Relaxed structures from a DFT study of the reaction Si-O + H2O → Si-OH + H-O of one molecule with one Si-O bond in amorphous Hf2Si2O5N2

They can include metastable forms, forms that only their symmetry keeps from distorting, and reference structures, such as a clean host or a free molecule. Many lattices were held, and may come from another functional. Learned potentials proposed many of the starting structures, and made any amorphous part.

A cell of the film with the gas or its products, at a minimum along the reaction's path (2 H, 20 Hf, 20 N, 51 O and 20 Si atoms), relaxed in r2SCAN+rVV10:
113
Lattice="10.8604 -0.0117 -0.0561 -0.0153 11.3344 -0.1012 -0.0542 -0.1021 10.9051" pbc="T T T"
Hf 2.707 7.149 -0.064
Hf 5.554 2.896 0.195
O 7.437 9.753 0.164
Si 5.915 10.601 0.161
O 3.427 3.331 0.286
N 9.451 4.731 0.307
O 0.971 6.181 0.481
Hf 9.383 10.969 0.509
O 7.531 6.887 0.559
Si 10.831 7.413 0.938
Hf 10.601 3.104 0.954
Hf 5.566 5.986 1.126
H 1.25 5.257 1.251
Si 8.603 5.775 1.28
O 9.855 1.245 1.518
O 1.188 8.382 1.522
O 7.078 2.586 1.617
O 1.404 2.016 1.715
N 5.657 10.453 1.825
O 1.32 4.416 1.91
O 3.578 6.463 1.905
O 4.34 1.401 1.97
N 5.077 4.15 2.061
N 9.72 6.85 2.092
O 9.114 9.831 2.158
Hf 3.154 3.023 2.308
O 7.502 5.107 2.321
Hf 7.164 9.217 2.304
O 3.144 10.287 2.647
Si 4.417 11.288 2.619
Si 6.588 3.705 2.659
H 1.123 4.75 2.8
O 6.216 7.453 2.872
O 10.184 3.39 2.967
Hf 1.753 9.061 3.344
O 0.55 10.691 3.281
Hf 0.588 1.331 3.453
Si 3.249 6.025 3.49
O 2.965 4.47 3.728
Si 9.813 7.161 3.775
O 2.007 6.994 3.918
O 7.272 10.314 3.946
O 2.593 1.579 3.973
O 8.313 7.91 4.095
Hf 9.47 10.183 4.205
O 6.54 3.527 4.276
O 4.75 0.28 4.367
Si 10.247 4.111 4.437
Si 6.827 7.235 4.395
N 10.768 8.436 4.367
O 4.465 6.459 4.504
N 9.833 0.865 4.611
N 10.3 5.78 4.614
O 0.753 3.283 5.014
O 7.268 5.846 5.024
O 3.424 8.868 5.086
Si 3.511 1.104 5.34
N 8.966 3.52 5.37
Si 7.425 4.285 5.437
O 5.985 8.188 5.453
Si 8.919 1.816 5.605
Si 4.42 7.633 5.644
O 7.353 1.404 5.658
Hf 6.4 11.048 5.771
O 2.464 11.243 5.792
Hf 0.817 6.945 5.934
O 3.28 2.713 6.009
O 8.466 10.194 6.027
Si 1.857 3.606 6.218
N 2.047 5.292 6.362
Si 2.772 9.737 6.431
O 4.8 1.054 6.564
N 1.46 8.731 6.825
N 6.911 4.112 7.021
O 9.564 1.512 7.19
N 4.037 7.057 7.168
Hf 5.251 2.898 7.423
N 4.122 9.886 7.436
Si 3.1 5.746 7.639
N 1.245 2.966 7.689
O 10.8 6.728 7.766
Hf 8.882 10.787 7.817
O 4.009 4.382 7.914
N 6.852 0.062 7.971
Si 10.591 2.463 8.127
O 0.176 10.705 8.161
O 9.564 3.738 8.426
Si 7.858 4.093 8.453
O 6.568 8.118 8.495
O 9.139 8.984 8.543
Hf 0.402 8.597 8.635
Hf 4.686 8.324 8.787
Hf 4.314 0.067 8.935
O 8.26 5.656 8.928
O 4.322 2.22 9.06
N 7.006 2.77 9.175
N 2.337 5.686 9.223
Si 7.133 1.075 9.329
Hf 2.592 3.548 9.396
O 2.386 0.43 9.46
Si 0.825 0.165 9.55
O -0.029 1.58 9.563
Hf 10.59 5.422 9.568
Hf 8.046 7.561 9.597
O 2.172 8.473 9.629
O 8.59 0.447 9.842
N 4.663 9.873 10.103
O 0.787 3.773 10.307
N 10.107 7.498 10.311
N 5.976 0.734 10.513
O 5.827 4.691 10.531
O 4.617 7.088 10.548
O 0.236 10.537 10.646

A cell of the film after the reaction (2 H, 20 Hf, 20 N, 51 O and 20 Si atoms), relaxed in r2SCAN+rVV10:
113
Lattice="10.8604 -0.0117 -0.0561 -0.0153 11.3344 -0.1012 -0.0542 -0.1021 10.9051" pbc="T T T"
Hf 2.618 7.055 -0.028
Hf 5.527 2.911 0.141
N 9.352 4.737 0.225
O 7.427 9.777 0.166
Si 5.899 10.6 0.156
O 3.404 3.338 0.284
O 7.492 6.903 0.514
Hf 9.34 10.953 0.493
O 0.939 5.995 0.623
Hf 10.439 3.101 0.871
Si 10.83 7.287 0.952
Hf 5.53 6.009 1.091
Si 8.556 5.782 1.24
O 9.875 1.223 1.53
O 1.19 8.284 1.507
O 7.086 2.586 1.571
O 1.335 2.361 1.742
N 5.655 10.46 1.822
O 4.279 1.368 1.918
H 1.453 5.227 1.865
O 3.617 6.543 1.901
N 5.07 4.139 1.992
N 9.649 6.847 2.087
O 9.107 9.828 2.141
Hf 3.186 3.032 2.336
O 7.467 5.116 2.289
Hf 7.156 9.213 2.293
Si 6.581 3.709 2.6
O 1.966 4.827 2.612
O 3.126 10.257 2.608
Si 4.388 11.266 2.591
O 10.188 3.634 2.812
O 6.21 7.455 2.84
O 0.571 10.7 3.206
Hf 1.746 9.021 3.318
Hf 0.58 1.329 3.37
Si 3.097 5.915 3.403
Si 9.76 7.186 3.766
O 2.581 1.583 3.933
O 7.28 10.329 3.925
O 1.981 6.991 3.993
O 3.538 4.341 4.054
O 8.266 7.925 4.109
O 6.471 3.546 4.228
Hf 9.483 10.203 4.169
O 4.718 0.271 4.335
Si 10.263 4.189 4.34
N 10.743 8.464 4.311
H 4.423 4.355 4.448
O 4.373 6.514 4.409
Si 6.772 7.239 4.382
N 9.871 0.901 4.553
N 10.233 5.838 4.653
O 0.742 3.312 4.932
O 7.204 5.839 4.999
O 3.379 8.907 5.09
N 8.96 3.533 5.244
Si 3.482 1.088 5.321
Si 7.413 4.277 5.382
O 5.918 8.176 5.442
Si 8.932 1.84 5.537
O 7.372 1.411 5.562
Si 4.337 7.618 5.595
Hf 6.411 11.082 5.719
O 2.422 11.254 5.773
Hf 0.799 6.938 5.899
O 3.21 2.662 6.035
O 8.502 10.216 5.992
Si 1.787 3.571 6.208
N 1.992 5.252 6.345
Si 2.7 9.747 6.428
O 4.804 1.061 6.515
N 1.381 8.746 6.802
N 6.895 4.052 6.959
O 9.528 1.513 7.137
N 3.943 7.048 7.137
Hf 5.214 2.881 7.427
N 3.989 9.899 7.501
Si 3.029 5.717 7.629
N 1.183 2.934 7.674
O 10.795 6.708 7.762
Hf 8.875 10.775 7.795
N 6.86 0.061 7.915
O 3.963 4.371 7.921
Si 10.53 2.448 8.105
O 0.162 10.7 8.163
O 9.521 3.728 8.401
Si 7.822 4.08 8.409
O 9.121 8.972 8.55
O 6.48 8.102 8.561
Hf 0.393 8.565 8.633
O 8.189 5.651 8.838
Hf 4.573 8.305 8.805
Hf 4.229 0.048 8.99
O 4.282 2.201 9.06
N 6.959 2.758 9.135
N 2.22 5.623 9.21
Si 7.095 1.058 9.29
Hf 2.536 3.497 9.404
O 2.322 0.49 9.537
O 10.743 1.552 9.492
Hf 8.026 7.517 9.538
Si 0.769 0.167 9.557
Hf 10.629 5.408 9.552
O 2.165 8.399 9.622
O 8.548 0.443 9.831
N 4.627 9.854 10.133
O 0.737 3.707 10.323
N 10.145 7.416 10.305
N 5.944 0.724 10.48
O 5.815 4.697 10.493
O 4.517 7.017 10.498
O 0.197 10.524 10.649

A cell of the film with the gas or its products, at a minimum along the reaction's path (2 H, 20 Hf, 20 N, 51 O and 20 Si atoms), relaxed in r2SCAN+rVV10:
113
Lattice="11.173 -0.1768 -0.0694 -0.1798 10.9036 -0.0753 -0.0705 -0.0753 11.4822" pbc="T T T"
Si 7.169 10.15 -0.072
O 7.719 0.824 0.186
O 3.369 8.629 0.28
O 4.821 4.972 0.485
O 9.588 6.068 0.528
N 5.781 7.474 0.602
Hf 9.829 8.217 0.701
O 0.657 4.632 0.938
O 4.218 0.181 1.018
N 6.534 3.219 1.091
Hf 3.786 6.674 1.09
O 10.344 10.106 1.064
Si 7.441 1.869 1.434
O 1.341 1.385 1.619
O 6.928 9.801 1.568
Si 6.723 8.155 1.8
Si 0.404 0.148 2.134
O 8.926 2.126 2.092
O 0.069 7.556 2.055
O 8.283 7.667 2.076
Hf 1.814 3.413 2.236
O 3.114 4.922 2.169
O 3.584 2.36 2.433
Hf 10.494 5.423 2.366
Hf 4.922 3.948 2.479
Hf 3.226 0.397 2.734
O 6.602 1.28 2.735
N 3.209 7.535 2.909
N 1.296 10.059 2.9
O 5.874 5.629 2.952
N 11.021 3.523 3.146
O 8.752 5.108 3.176
Si 10.008 2.195 3.266
O 10.784 0.708 3.354
N 6.204 8.223 3.446
Hf 1.339 8.02 3.617
N 4.35 9.973 3.675
Hf 6.414 10.544 3.717
Si 4.489 8.213 3.752
Hf 7.407 6.411 3.867
H 6.955 2.627 4.072
H 7.952 3.871 4.118
O 2.104 3.595 4.288
O 4.828 3.712 4.471
O 8.338 -0.127 4.645
O 7.233 3.4 4.609
N 0.108 6.342 4.555
O 10.759 8.724 4.673
O 9.521 2.259 4.829
N 2.71 0.837 4.852
Hf 0.624 10.714 4.996
O 8.761 7.028 5.33
O 4.302 7.855 5.349
Si 2.356 2.389 5.365
Hf 0.12 4.197 5.352
O 1.979 9.209 5.395
O 5.778 0.714 5.547
Si 10.349 7.347 5.455
Si 9.081 0.864 5.692
Si 5.695 4.322 5.677
Hf 3.791 10.114 5.667
N 6.731 5.723 5.792
O 0.824 2.357 5.95
N 10.427 0.12 6.356
O 4.368 5.346 6.446
O 3.251 2.926 6.598
O 1.707 5.069 6.587
O 8.037 1.458 6.765
O 5.445 9.298 6.817
Si 6.402 1.537 6.857
N 5.893 3.202 6.996
Si 3.15 4.462 7.045
N 10.141 4.624 6.962
Hf 5.488 7.205 6.979
Hf 8.386 5.897 7.209
N 10.318 7.36 7.238
O 3.584 0.01 7.582
Hf 0.59 6.104 7.944
O 7.543 7.758 7.934
Si 10.755 0.299 7.999
O 6.092 0.808 8.272
O 1.146 0.073 8.377
O 7.936 3.991 8.376
O 6.166 5.683 8.432
Si 6.288 4.019 8.46
O 1.887 7.497 8.505
O 10.595 1.759 8.631
Hf 4.986 10.031 8.611
O 3.217 4.504 8.651
O 9.619 10.196 8.74
Hf 9.936 3.527 8.819
Si 2.639 0.398 8.868
O 4.943 7.863 8.874
Hf 9.347 8.308 8.897
O 3.055 1.889 9.299
O 8.918 6.208 9.467
N 0.366 4.906 9.577
Si 3.578 3.353 9.758
N 5.356 3.479 9.845
N 3.043 10.128 9.871
Hf 6.429 7.372 10.182
Hf 1.798 8.169 10.301
O 10.902 8.103 10.413
N 5.633 9.797 10.599
O 9.175 3.713 10.689
Si 8.763 5.242 10.802
N 8.075 8.726 10.8
O 7.106 5.326 10.943
O 2.53 3.696 10.983
Si 1.357 4.928 10.974
N 2.158 6.397 11.212
Si 5.993 4.117 11.321
Si 4.034 9.93 11.273

A cell of the film with the gas or its products, at a minimum along the reaction's path (2 H, 20 Hf, 20 N, 51 O and 20 Si atoms), relaxed in r2SCAN+rVV10:
113
Lattice="11.173 -0.1768 -0.0694 -0.1798 10.9036 -0.0753 -0.0705 -0.0753 11.4822" pbc="T T T"
Si 7.153 10.152 -0.07
O 7.704 0.823 0.191
O 3.355 8.637 0.288
O 4.825 4.978 0.469
O 9.633 6.097 0.478
N 5.77 7.477 0.598
Hf 9.816 8.236 0.698
O 0.658 4.605 0.912
O 4.218 0.19 1.015
N 6.531 3.219 1.093
Hf 3.782 6.675 1.087
O 10.329 10.127 1.067
Si 7.454 1.88 1.436
O 1.327 1.4 1.615
O 6.899 9.799 1.569
Si 6.713 8.146 1.805
O 8.959 2.146 2.04
O 0.073 7.586 2.047
O 8.277 7.678 2.044
Si 0.389 0.169 2.136
O 3.105 4.921 2.148
Hf 1.811 3.41 2.235
Hf 10.534 5.444 2.315
O 3.579 2.359 2.431
Hf 4.915 3.951 2.461
Hf 3.224 0.396 2.733
O 6.65 1.289 2.758
O 5.844 5.641 2.926
N 3.206 7.534 2.907
N 1.287 10.082 2.897
O 8.791 5.173 3.042
N 11.026 3.537 3.169
Si 9.997 2.22 3.252
O 10.773 0.732 3.361
N 6.21 8.198 3.453
Hf 1.343 8.043 3.616
N 4.35 9.963 3.666
Hf 6.408 10.525 3.7
Hf 7.423 6.333 3.842
Si 4.494 8.196 3.752
H 6.88 2.667 4.121
O 2.139 3.628 4.287
O 4.87 3.702 4.453
O 7.205 3.431 4.648
N 0.14 6.378 4.558
O 8.135 10.683 4.604
O 10.748 8.751 4.662
N 2.714 0.848 4.843
O 9.404 2.224 4.79
H 8.121 3.184 4.928
Hf 0.625 10.737 4.99
Si 2.347 2.398 5.349
Hf 0.18 4.277 5.332
O 8.768 7.013 5.298
Si 10.346 7.373 5.442
O 4.292 7.851 5.351
O 1.973 9.225 5.388
O 5.753 0.707 5.551
Si 9.049 0.804 5.688
Si 5.713 4.304 5.685
Hf 3.797 10.113 5.662
N 6.739 5.715 5.802
O 0.795 2.367 5.884
N 10.421 0.129 6.354
O 4.378 5.334 6.427
O 3.224 2.925 6.599
O 1.73 5.099 6.597
O 8.01 1.456 6.737
O 5.441 9.294 6.813
Si 6.373 1.523 6.865
N 10.154 4.64 6.929
N 5.871 3.19 7.017
Si 3.164 4.462 7.047
Hf 5.492 7.199 6.971
Hf 8.397 5.919 7.193
N 10.31 7.384 7.224
O 3.577 0.002 7.578
Hf 0.589 6.136 7.937
O 7.538 7.765 7.922
Si 10.751 0.314 7.995
O 6.09 0.79 8.28
O 7.943 4.005 8.34
O 1.144 0.096 8.369
O 6.153 5.686 8.443
Si 6.293 4.025 8.461
O 1.885 7.519 8.507
O 10.591 1.777 8.617
O 3.246 4.505 8.65
Hf 4.972 10.016 8.61
O 9.612 10.214 8.735
Hf 9.944 3.547 8.796
Si 2.638 0.403 8.865
O 4.933 7.86 8.867
Hf 9.336 8.326 8.894
O 3.077 1.889 9.292
O 8.931 6.21 9.436
N 0.381 4.915 9.554
Si 3.601 3.352 9.756
N 5.379 3.474 9.85
N 3.031 10.131 9.873
Hf 6.413 7.378 10.183
Hf 1.786 8.178 10.309
O 10.894 8.128 10.401
N 5.62 9.791 10.598
O 9.181 3.728 10.663
Si 8.778 5.26 10.781
N 8.064 8.736 10.791
O 7.123 5.338 10.947
O 2.542 3.695 10.969
Si 1.367 4.922 10.956
N 2.151 6.399 11.21
Si 6.007 4.125 11.321
Si 4.023 9.934 11.274

A cell of the film with the gas or its products, at a minimum along the reaction's path (2 H, 20 Hf, 20 N, 51 O and 20 Si atoms), relaxed in r2SCAN+rVV10:
113
Lattice="11.173 -0.1768 -0.0694 -0.1798 10.9036 -0.0753 -0.0705 -0.0753 11.4822" pbc="T T T"
Si 7.107 10.206 -0.083
O 7.756 0.85 0.204
O 3.345 8.704 0.301
O 4.821 4.987 0.465
O 9.615 6.179 0.457
N 5.767 7.493 0.52
Hf 9.783 8.338 0.702
O 0.679 4.696 0.9
O 4.041 0.316 0.98
N 6.503 3.216 1.076
Hf 3.797 6.7 1.091
O 10.263 10.23 1.139
Si 7.405 1.865 1.464
O 6.9 9.8 1.547
O 1.295 1.505 1.619
Si 6.686 8.156 1.743
O 0.038 7.671 2.025
O 8.255 7.71 2.031
O 8.87 2.285 2.105
Si 0.332 0.314 2.177
Hf 1.819 3.487 2.24
O 3.157 4.955 2.179
Hf 10.513 5.514 2.281
O 3.575 2.418 2.538
Hf 4.989 3.93 2.465
O 6.506 1.188 2.651
Hf 3.212 0.454 2.768
O 5.815 5.681 2.909
N 3.154 7.588 2.896
N 1.22 10.197 2.928
O 8.756 5.212 2.993
N 11.063 3.631 3.107
Si 9.92 2.393 3.311
O 10.756 0.918 3.423
N 6.149 8.194 3.372
Hf 1.304 8.133 3.601
Si 4.457 8.22 3.736
N 4.352 9.994 3.665
Hf 6.418 10.443 3.733
Hf 7.407 6.384 3.808
O 8.383 0.872 4.232
H 7.777 1.637 4.214
O 2.141 3.687 4.335
O 5.42 3.578 4.414
N 0.13 6.446 4.551
O 10.691 8.818 4.635
O 9.457 3.038 4.814
N 2.69 0.88 4.873
Hf 0.574 10.826 4.993
Hf 0.149 4.357 5.288
O 8.776 6.991 5.278
O 4.321 7.863 5.338
O 7.611 9.777 5.305
Si 2.293 2.42 5.364
Si 10.329 7.437 5.429
O 1.935 9.268 5.365
O 5.663 0.736 5.55
H 8.98 2.614 5.558
Hf 3.762 10.153 5.667
Si 8.667 0.159 5.788
Si 5.669 4.39 5.756
N 6.767 5.707 5.778
O 0.735 2.349 5.859
N 10.257 0.07 6.284
O 4.345 5.325 6.331
O 7.958 1.399 6.627
O 3.213 2.951 6.587
O 1.721 5.15 6.6
Si 6.311 1.54 6.839
O 5.338 9.337 6.861
N 5.91 3.227 7.009
Si 3.134 4.489 7.031
N 10.177 4.724 6.973
Hf 5.542 7.299 6.973
Hf 8.421 5.949 7.159
N 10.295 7.461 7.214
O 3.543 0.058 7.576
Si 10.668 0.358 7.905
Hf 0.594 6.212 7.922
O 7.517 7.792 7.868
O 1.086 0.169 8.223
O 6.063 0.826 8.268
O 7.955 4.04 8.355
O 6.115 5.701 8.424
O 10.539 1.834 8.495
Si 6.309 4.045 8.473
O 1.874 7.602 8.522
O 3.277 4.547 8.624
Hf 4.908 10.076 8.651
O 9.56 10.282 8.712
Si 2.56 0.449 8.824
Hf 9.971 3.615 8.792
O 4.975 7.909 8.887
Hf 9.319 8.386 8.887
O 3.004 1.937 9.263
O 8.844 6.293 9.448
N 0.401 4.996 9.546
Si 3.586 3.378 9.734
N 5.366 3.475 9.834
N 2.934 10.184 9.863
Hf 6.461 7.324 10.135
Hf 1.767 8.233 10.334
O 10.861 8.212 10.405
N 5.538 9.971 10.633
O 9.227 3.79 10.665
N 8.016 8.791 10.748
Si 8.772 5.304 10.782
O 2.542 3.745 10.949
Si 1.386 4.988 10.947
O 7.113 5.318 10.932
N 2.186 6.45 11.206
Si 5.984 4.12 11.311
Si 3.942 10.034 11.278

A cell of the film after the reaction (2 H, 20 Hf, 20 N, 51 O and 20 Si atoms), relaxed in r2SCAN+rVV10:
113
Lattice="11.173 -0.1768 -0.0694 -0.1798 10.9036 -0.0753 -0.0705 -0.0753 11.4822" pbc="T T T"
Si 7.113 10.222 -0.072
O 7.731 0.871 0.216
O 3.355 8.716 0.29
O 4.827 5 0.459
O 9.6 6.211 0.456
N 5.773 7.515 0.541
Hf 9.778 8.361 0.7
O 0.67 4.724 0.889
O 4.099 0.308 0.988
N 6.506 3.227 1.093
Hf 3.801 6.715 1.087
O 10.237 10.259 1.188
O 1.336 1.514 1.536
Si 7.398 1.871 1.499
O 6.889 9.829 1.552
Si 6.681 8.196 1.767
O 0.043 7.692 2.012
Si 0.383 0.343 2.134
O 8.894 2.253 2.079
O 8.255 7.749 2.052
Hf 1.817 3.507 2.224
O 3.151 4.967 2.169
Hf 10.502 5.545 2.279
O 3.571 2.434 2.533
Hf 4.984 3.948 2.466
O 6.534 1.207 2.714
Hf 3.231 0.467 2.756
O 5.796 5.709 2.906
N 3.142 7.594 2.885
N 1.242 10.214 2.902
O 8.744 5.235 2.994
N 11.057 3.677 3.094
Si 9.927 2.434 3.278
O 10.864 1 3.381
N 6.139 8.225 3.395
H 9.229 -0.104 3.514
Hf 1.296 8.148 3.584
Si 4.441 8.22 3.742
N 4.308 9.989 3.682
Hf 7.39 6.403 3.809
Hf 6.36 10.498 3.819
O 8.655 0.443 4.073
O 2.116 3.69 4.325
O 5.364 3.609 4.418
N 0.113 6.474 4.551
O 10.637 8.852 4.577
O 9.427 2.966 4.772
N 2.672 0.893 4.871
Hf 0.566 10.857 4.978
Hf 0.108 4.356 5.291
O 8.752 7.026 5.279
O 4.279 7.837 5.333
Si 2.277 2.434 5.362
H 8.82 2.514 5.417
Si 10.308 7.474 5.41
O 1.878 9.281 5.376
O 5.59 0.745 5.52
O 7.463 9.782 5.47
Hf 3.702 10.156 5.675
Si 8.707 0.059 5.753
Si 5.652 4.406 5.757
N 6.748 5.725 5.775
O 0.717 2.353 5.86
N 10.272 0.01 6.327
O 7.961 1.441 6.321
O 4.332 5.334 6.352
O 3.195 2.962 6.589
O 1.7 5.151 6.596
Si 6.344 1.553 6.746
O 5.253 9.325 6.851
N 5.919 3.227 6.992
Si 3.114 4.497 7.038
N 10.157 4.753 6.959
Hf 5.505 7.297 6.975
Hf 8.399 5.977 7.157
N 10.284 7.5 7.198
O 3.568 0.125 7.584
Si 10.675 0.36 7.937
Hf 0.58 6.241 7.903
O 7.503 7.812 7.892
O 6.206 0.792 8.17
O 1.097 0.206 8.273
O 7.953 4.043 8.351
O 6.116 5.705 8.413
O 10.501 1.855 8.461
Si 6.309 4.046 8.465
O 1.869 7.621 8.508
O 3.274 4.561 8.63
Hf 4.942 10.118 8.627
Si 2.581 0.479 8.842
Hf 9.967 3.642 8.783
O 9.574 10.302 8.769
O 4.965 7.931 8.89
Hf 9.315 8.4 8.889
O 3.022 1.96 9.293
O 8.87 6.299 9.434
N 0.406 5.021 9.529
Si 3.593 3.406 9.75
N 5.375 3.483 9.836
N 2.964 10.203 9.858
Hf 6.446 7.366 10.148
Hf 1.776 8.252 10.322
O 10.869 8.236 10.413
N 5.563 9.962 10.612
O 9.236 3.815 10.663
Si 8.773 5.327 10.776
N 8.026 8.805 10.762
Si 1.381 5.014 10.938
O 7.115 5.338 10.928
O 2.539 3.773 10.957
N 2.19 6.472 11.195
Si 5.997 4.131 11.317
Si 3.969 10.037 11.269

A cell of the film with the gas or its products, at a minimum along the reaction's path (2 H, 20 Hf, 20 N, 51 O and 20 Si atoms), relaxed in r2SCAN+rVV10:
113
Lattice="11.4538 0.45 -0.1206 0.4542 11.0337 -0.2322 -0.1188 -0.2239 11.1051" pbc="T T T"
O 10.337 7.452 -0.234
O 4.241 10.047 -0.182
O 1.878 6.872 -0.146
N 7.405 10.116 -0.097
Hf 5.309 0.343 -0.018
Si 10.354 0.864 -0.018
N 7.679 6.655 -0.046
N 4.511 7.126 0.112
Si 7.585 4.961 0.408
Hf 3.017 8.473 0.642
Si 6.081 6.899 0.71
O 9.46 1.959 0.799
Hf 10.781 3.984 0.801
Hf 2.244 1.009 0.852
O 0.66 8.691 0.997
O 0.205 0.281 1.081
O 4.157 1.442 1.301
O 2.934 4.39 1.308
N 6.168 5.268 1.32
O 8.747 4.405 1.41
O 11.547 5.615 1.37
Si 7.26 9.543 1.491
Hf 11.266 7.497 1.826
O 6.518 8.104 1.757
N 2.722 10.33 1.857
O 6.15 10.681 1.902
O 6.622 2.633 2.093
O 8.662 9.501 2.245
O 1.754 2.314 2.561
Hf 0.714 10.073 2.593
Hf 8.569 2.349 2.653
Si 2.795 3.646 2.718
O 1.656 7.114 2.748
H 7.694 7.052 2.8
O 10.463 3.623 2.92
O 4.124 8.511 3.01
Hf 6.053 4.426 3.141
Hf 5.452 1.317 3.218
O 4.304 3.198 3.234
O 10.918 9.17 3.252
Si 3.525 10.044 3.299
N 10.414 0.959 3.585
O 7.799 6.428 3.56
O 7.575 0.858 3.663
O 4.899 5.945 3.769
O 10.857 6.547 3.792
Hf 9.341 10.354 3.961
N 7.952 3.766 4.093
N 2.098 4.461 4.063
Hf 0.185 2.056 4.156
Si 4.47 7.424 4.25
N 4.027 0.186 4.305
Hf 9.58 5.025 4.313
H 7.318 6.91 4.266
N 2.112 10.024 4.393
Hf 1.382 6.374 4.523
O 8.13 9.116 4.901
O 5.793 8.024 4.954
O 5.887 2.571 5.145
N 3.083 7.462 5.22
N 10.57 3.512 5.519
O 1.894 2.272 5.584
Si 2.394 3.877 5.611
Si 2.268 8.868 5.714
Hf 2.894 0.459 5.946
Si 6.899 8.771 5.862
O 0.793 8.072 5.983
O 10.323 10.276 5.962
Hf 7.862 3.07 6.118
O 8.574 5.41 6.065
O 3.872 3.935 6.249
O 7.991 1.13 6.513
Si 5.012 2.842 6.504
O 1.601 5.064 6.459
O 6.314 10.112 6.499
O 9.944 7.588 6.647
Si 10.875 8.904 6.707
O 7.353 7.623 6.934
N 2.866 9.878 6.931
O 4.321 1.435 6.994
Si 8.657 6.672 7.123
Si 10.76 3.543 7.213
N 6.242 3.104 7.636
N 9.213 3.123 7.84
O 11.146 4.99 7.795
Hf 6.219 0.58 7.945
Hf 9.5 0.558 7.869
O 0.487 2.112 7.976
Si 1.11 5.29 8.075
O 11.033 9.579 8.185
O 0.747 6.811 8.41
N 8.742 5.932 8.644
N 8.395 10.99 8.671
Hf 3.371 10.052 8.938
O 5.346 10.556 8.865
Si 8.826 4.244 9.098
O 2.161 4.653 9.074
O 8.682 8.402 9.286
Si 5.972 3.285 9.379
N 10.673 1.111 9.541
Si 0.671 1.535 9.538
N 2.146 0.736 9.792
O 5.779 1.7 9.82
O 4.712 4.154 9.82
O 2.03 8.939 9.95
Si 8.548 9.882 9.93
N 7.436 3.841 10.036
Si 8.79 6.958 10.03
Hf 0.293 7.934 10.001
O 10.01 4.314 10.185
Hf 3.219 5.17 10.745
O 10.001 10.172 10.715
O 0.76 2.394 10.984

A cell of the film with the gas or its products, at a minimum along the reaction's path (2 H, 20 Hf, 20 N, 51 O and 20 Si atoms), relaxed in r2SCAN+rVV10:
113
Lattice="11.4538 0.45 -0.1206 0.4542 11.0337 -0.2322 -0.1188 -0.2239 11.1051" pbc="T T T"
O 10.364 7.421 -0.245
O 4.252 10.073 -0.224
N 7.415 10.092 -0.226
N 7.687 6.678 -0.074
Si 10.392 0.836 -0.008
N 4.511 7.064 0.108
Si 7.617 4.995 0.436
Hf 3.001 8.385 0.602
Si 6.104 6.931 0.712
Hf 2.313 0.862 0.797
O 9.517 1.937 0.828
Hf 10.844 3.939 0.779
O 0.673 8.67 0.918
O 0.259 0.211 1.07
O 4.191 1.448 1.225
O 2.915 4.29 1.288
O 8.823 4.407 1.359
N 6.235 5.334 1.402
O 11.614 5.567 1.363
Si 7.301 9.584 1.381
O 6.499 8.208 1.657
Hf 11.329 7.463 1.766
N 2.806 10.19 1.842
O 6.247 10.777 1.784
O 8.711 9.615 2.111
O 6.625 2.776 2.156
O 1.8 2.123 2.509
Hf 8.562 2.47 2.635
O 1.771 7.184 2.603
Hf 0.778 9.991 2.582
Si 2.78 3.496 2.676
O 10.539 3.558 2.911
Hf 5.492 1.353 3.15
O 4.33 8.457 3.111
O 4.28 3.113 3.234
Hf 5.928 4.553 3.233
O 10.912 9.113 3.175
Si 3.639 9.953 3.283
N 10.5 0.858 3.595
O 7.627 0.936 3.657
O 4.185 5.72 3.69
O 11.036 6.515 3.78
H 6.974 7.244 3.756
Hf 9.349 10.332 3.867
N 8.053 3.984 4.044
N 1.938 4.184 4.019
O 6.272 6.61 3.997
Hf 0.272 1.951 4.125
N 4.134 0.141 4.248
Si 4.585 7.237 4.24
Hf 1.674 6.246 4.321
Hf 9.854 4.951 4.377
N 2.208 9.991 4.372
O 7.98 8.935 4.599
O 5.972 2.78 5.094
N 3.132 7.406 5.211
N 10.639 3.39 5.531
O 5.433 8.268 5.489
O 1.92 2.137 5.631
Si 2.361 3.754 5.592
Si 2.324 8.811 5.67
Hf 3.017 0.396 5.895
O 0.832 8.12 5.924
Si 7.027 8.758 5.866
O 10.195 10.204 5.904
Hf 7.922 3.174 6.08
O 8.737 5.373 6.069
H 4.787 8.711 6.09
O 3.846 3.886 6.209
O 1.624 5.015 6.386
O 8.024 1.226 6.508
Si 5.074 2.896 6.462
O 6.656 10.152 6.516
O 10.027 7.564 6.621
Si 10.916 8.906 6.639
O 4.478 1.419 6.866
O 7.463 7.568 6.868
N 3.117 9.754 6.852
Si 8.773 6.635 7.113
Si 10.8 3.514 7.228
N 6.275 3.181 7.622
O 11.192 4.981 7.746
Hf 9.552 0.584 7.825
N 9.244 3.131 7.842
Hf 6.32 0.667 7.924
O 0.515 2.087 7.988
Si 1.161 5.283 8.006
O 11.111 9.616 8.101
O 0.79 6.8 8.357
N 8.796 5.921 8.646
N 8.478 11.032 8.649
O 5.383 10.59 8.777
Hf 3.43 9.999 8.9
O 2.212 4.641 9.009
Si 8.875 4.236 9.113
O 8.79 8.4 9.23
Si 6.019 3.326 9.371
N 10.692 1.095 9.546
Si 0.7 1.493 9.535
N 2.164 0.665 9.721
O 5.85 1.726 9.79
O 4.741 4.144 9.848
Hf 0.3 7.92 9.939
O 2.08 8.86 9.893
Si 8.604 9.885 9.867
Si 8.815 6.963 10.016
N 7.473 3.87 10.054
O 10.097 4.27 10.155
Hf 3.203 5.109 10.737
O 10.033 10.152 10.689
O 1.733 6.579 10.923
Hf 5.226 0.129 11.003
O 0.831 2.331 10.982
